Relaxed surfaces of SiCu2Se2S (Cmc21)

Miller indices refer to the conventional cell with roughly a = 11.4 Å, b = 6.5 Å, c = 6.3 Å. A slab's termination, or an adsorbate's site, needn't be the most stable one. Unless it was free, the lattice is the bulk crystal's, which may come from another functional.

A (100) slab (8 Cu, 4 S, 8 Se and 4 Si atoms), relaxed in r2SCAN+rVV10:
24
Lattice="6.2041 0 0 0 6.5446 0 0 0 23.5584" pbc="T T F"
Se 3.866 2.068 7.011
Se 0.764 4.476 7.011
Cu 6.039 2.448 7.842
Cu 2.937 4.096 7.842
Si 3.292 1.082 8.919
Si 0.19 5.463 8.919
S 1.02 0.957 8.974
S 4.122 5.588 8.974
Cu 0.054 2.139 10.643
Cu 3.156 4.405 10.643
Se 3.892 2.128 10.821
Se 0.79 4.416 10.821
Se 0.79 1.144 12.737
Se 3.892 5.401 12.737
Cu 3.156 1.133 12.916
Cu 0.054 5.412 12.916
Si 0.19 2.19 14.639
S 4.122 2.315 14.584
S 1.02 4.229 14.584
Si 3.292 4.354 14.639
Cu 2.937 0.824 15.716
Cu 6.039 5.721 15.716
Se 0.764 1.204 16.547
Se 3.866 5.341 16.547

A (310) slab (16 Cu, 8 S, 16 Se and 8 Si atoms), relaxed in r2SCAN+rVV10:
48
Lattice="6.2041 0 0 0 11.3443 0 0 0 28.3665" pbc="T T F"
Se 4.173 8.314 7.116
S 1.092 6.242 8.043
Cu 0.257 8.298 8.09
Se 0.781 10.617 8.232
Si 2.883 7.177 8.534
Cu 2.854 9.557 8.697
Cu 0.14 6.592 10.086
Se 3.798 2.685 10.187
Se 3.974 6.397 10.333
Si 0.154 10.408 10.36
S 4.097 10.457 10.473
Cu 5.941 2.574 11.136
Cu 3.143 8.485 11.191
Si 3.25 0.926 11.422
Se 0.767 8.518 11.431
S 0.973 0.768 11.488
Se 0.751 4.691 11.531
Cu 3.129 4.511 11.617
Cu 6.203 1.008 13.515
Se 3.833 0.93 13.596
Se 3.833 8.424 13.557
Si 0.105 4.747 13.685
S 4.032 4.791 13.689
Cu 6.201 8.359 13.721
Cu 3.099 2.968 14.646
S 0.93 6.535 14.677
Si 3.207 6.58 14.681
Se 0.731 2.903 14.809
Se 0.731 10.397 14.77
Cu 3.101 10.319 14.851
Cu 0.027 6.816 16.75
Se 3.853 6.636 16.836
Se 3.869 2.809 16.936
Si 0.148 10.401 16.945
S 4.075 10.559 16.879
Cu 0.041 2.842 17.176
Cu 2.839 8.753 17.231
S 0.995 0.87 17.893
Si 3.256 0.919 18.006
Se 0.872 4.93 18.034
Se 0.696 8.642 18.18
Cu 3.242 4.735 18.28
Cu 5.957 1.769 19.67
Si 5.985 4.15 19.832
Se 3.884 0.71 20.134
Cu 3.359 3.029 20.276
S 4.194 5.085 20.324
Se 1.07 3.013 21.251
